BaAg2Al (P63/mmc)

The starting structure is a guess, made by putting other elements into a known structure and scaling its cell.

Method
We optimised the atoms and lattice with plane-wave r2SCAN in our DFT code, keeping the symmetry. For comparison we relaxed it with PBEsol (our DFT code) and the machine-learned potential MACE-MPA-0.

Computing times, on virtual CPUs of a shared Intel Xeon server
Method | k-points | One run
r2SCAN (our DFT code) | 9×9×3 | 1.8 min on 1 CPU
r2SCAN (VASP) | 9×9×3 | not given
PBEsol (our DFT code) | 9×9×3 | 47 s on 1 CPU
v2-sregTM (VASP) | 9×9×3 | not given
r2SCAN+SOC (our DFT code) | 9×9×3 | 89 s on 2 CPUs
HSE03+SOC (our DFT code) | 9×9×3 | 5.9 min on 16 CPUs
HSE06 (our DFT code) | 9×9×3 | 73 s on 8 CPUs
MACE-MPA-0 | n/a | under 1 s on 1 CPU
One run is the wall time to compute the 8-atom cell from scratch, at fixed geometry with those k-points, plus any analysis of its bands, orbitals and charges, which differs between methods.

The density of states is a broadened average over interpolated bands, and can be 20% or more from the value at the Fermi level itself.

Properties
Property | r2SCAN | PBEsol | MACE-MPA-0
Formation energy (eV/atom) | −0.259 | −0.248 | −0.254
Volume per atom (Å³) | 26.89 | 25.90 | 27.15
Bulk modulus (GPa) | n/a | 46 | 38
Density of states at E_F (states/eV per atom) | 0.52 | 0.55 | n/a
Shear modulus (GPa) | n/a | 21 | 21
Debye temperature from elasticity (K) | n/a | 207 | 211
Highest phonon at Γ (cm⁻¹) | n/a | 261 | 218

It has no band gap in r2SCAN. It has none in HSE03+SOC or HSE06 either.

Stability
At 0 K, PBEsol finds no imaginary vibration at the zone centre.

Structure
The crystal is hexagonal, P63/mmc (No. 194), with a = 4.612 Å, c = 11.678 Å. Its sites are Al 2a (0, 0, 0); Ag 4f (2/3, 1/3, 0.0412); Ba 2c (1/3, 2/3, 1/4).